Relaxed structures: P4/mbm Mo3B2(201) on Fm-3m Au(100)

1 cell of Mo3B2(201) on 6 of Au(100), with [010] along [011]; the film is strained by +0.3% and −3.3% in the plane and +1.0% along its normal. The learned potential PET-MAD placed the film on the substrate, for up to three pairs of terminations. DFT then relaxed up to 6 Å on each side of the interface, with the rest of the substrate held and the rest of the film rigid, and the same atoms of each slab alone.

The interface (36 Au, 24 B and 36 Mo atoms), relaxed in r2SCAN+rVV10:
96
Lattice="5.8147 0 0 0 8.722 0 0 0 38.4" pbc="T T F"
Au 1.456 1.448 7.134
Au 4.364 1.448 7.134
Au 1.456 4.355 7.134
Au 4.364 4.355 7.134
Au 1.456 7.262 7.134
Au 4.364 7.262 7.134
Au 0.001 2.9 9.171
Au 2.908 2.9 9.171
Au 0.001 5.807 9.171
Au 2.908 5.807 9.171
Au 0.001 8.715 9.171
Au 2.908 8.715 9.171
Au 1.46 1.457 11.239
Au 4.368 1.457 11.239
Au 1.46 4.364 11.239
Au 4.368 4.364 11.239
Au 1.46 7.271 11.239
Au 4.368 7.271 11.239
Au 2.933 0.016 13.238
Au 0.001 0.003 13.276
Au 2.888 2.937 13.284
Au 5.797 2.922 13.31
Au 0.006 5.808 13.286
Au 2.949 5.794 13.27
Au 1.554 7.297 15.244
Au 1.412 1.371 15.342
Au 4.311 1.505 15.284
Au 1.413 4.383 15.307
Au 4.451 7.228 15.345
Au 4.351 4.355 15.519
Au 3.288 0.028 17.42
Au 2.511 2.872 17.396
Au 2.783 5.913 17.375
Au 5.692 1.742 17.669
Au 0.281 7.412 17.663
Au 0.162 4.584 17.815
B 4.722 4.029 19.529
B 3.134 8.415 19.547
Mo 3.62 1.97 19.716
Mo 2.496 4.402 19.736
Mo 4.298 6.346 19.686
Mo 5.423 0.066 19.849
B 1.853 0.588 20.334
Mo 0.56 2.576 20.324
B 0.25 4.942 20.307
Mo 1.549 6.951 20.288
B 3.143 6.052 21.621
B 4.78 1.698 21.654
Mo 4.374 4.073 21.796
Mo 3.551 8.418 21.814
Mo 2.505 2.161 22.079
Mo 5.425 6.521 22.069
Mo 0.611 0.293 22.411
Mo 1.507 4.66 22.393
B 0.245 2.64 22.591
B 1.867 6.991 22.585
B 3.157 3.777 23.794
B 4.77 8.131 23.799
Mo 4.408 1.751 23.959
Mo 3.525 6.114 23.952
Mo 5.418 4.237 24.281
Mo 2.509 8.593 24.291
Mo 1.506 2.369 24.621
Mo 0.608 6.729 24.622
B 0.261 0.331 24.773
B 1.853 4.691 24.772
B 3.169 1.483 25.984
B 4.76 5.845 25.985
Mo 3.516 3.805 26.137
Mo 4.411 8.165 26.137
Mo 5.419 1.934 26.462
Mo 2.509 6.295 26.461
Mo 1.512 0.068 26.801
Mo 0.6 4.428 26.8
B 1.865 2.401 26.961
B 0.248 6.763 26.962
B 4.756 3.535 28.177
B 3.171 7.896 28.177
Mo 3.524 1.504 28.339
Mo 4.403 5.865 28.341
Mo 2.502 4.004 28.695
Mo 5.425 8.364 28.698
Mo 0.626 2.102 28.949
Mo 1.487 6.464 28.951
B 1.879 0.104 29.114
B 0.233 4.465 29.114
Mo 4.466 3.557 30.444
Mo 3.461 7.919 30.443
B 4.753 1.23 30.581
B 3.17 5.59 30.576
Mo 2.489 1.735 30.832
Mo 5.435 6.096 30.832
Mo 1.394 4.17 31.003
Mo 0.716 8.533 31.004
B 0.294 2.129 31.255
B 1.819 6.491 31.254

The strained slab of P4/mbm Mo3B2(201) alone (24 B and 36 Mo atoms), relaxed in r2SCAN+rVV10:
60
Lattice="5.8147 0 0 0 8.722 0 0 0 25.6" pbc="T T F"
B 4.737 4.056 6.931
B 3.186 8.417 6.931
Mo 3.636 2.004 7.187
Mo 4.288 6.364 7.187
Mo 5.416 0.062 7.314
Mo 2.507 4.423 7.314
B 1.852 0.602 7.567
B 0.257 4.963 7.567
Mo 0.561 2.615 7.728
Mo 1.548 6.976 7.728
B 4.786 1.715 9.072
B 3.139 6.076 9.072
Mo 4.371 4.074 9.254
Mo 3.553 8.435 9.254
Mo 2.509 2.162 9.486
Mo 5.415 6.523 9.486
Mo 0.604 0.318 9.836
Mo 1.506 4.679 9.835
B 0.253 2.653 10.004
B 1.857 7.014 10.005
B 3.153 3.779 11.215
B 4.771 8.14 11.215
Mo 4.408 1.761 11.39
Mo 3.516 6.122 11.39
Mo 5.417 4.245 11.717
Mo 2.507 8.605 11.718
Mo 1.504 2.371 12.046
Mo 0.606 6.731 12.047
B 0.259 0.333 12.198
B 1.851 4.693 12.197
B 3.167 1.485 13.409
B 4.758 5.847 13.41
Mo 3.514 3.807 13.562
Mo 4.409 8.167 13.563
Mo 5.417 1.936 13.887
Mo 2.507 6.297 13.886
Mo 1.511 0.07 14.226
Mo 0.598 4.43 14.225
B 1.864 2.403 14.387
B 0.246 6.765 14.387
B 4.754 3.537 15.602
B 3.169 7.898 15.602
Mo 3.522 1.506 15.764
Mo 4.402 5.867 15.766
Mo 2.5 4.006 16.12
Mo 5.423 8.366 16.123
Mo 0.624 2.104 16.375
Mo 1.485 6.466 16.376
B 1.878 0.106 16.54
B 0.231 4.467 16.539
Mo 4.465 3.559 17.869
Mo 3.459 7.921 17.868
B 4.751 1.232 18.006
B 3.168 5.592 18.001
Mo 2.487 1.737 18.257
Mo 5.433 6.098 18.258
Mo 1.392 4.173 18.428
Mo 0.714 8.535 18.429
B 0.293 2.131 18.68
B 1.817 6.493 18.679
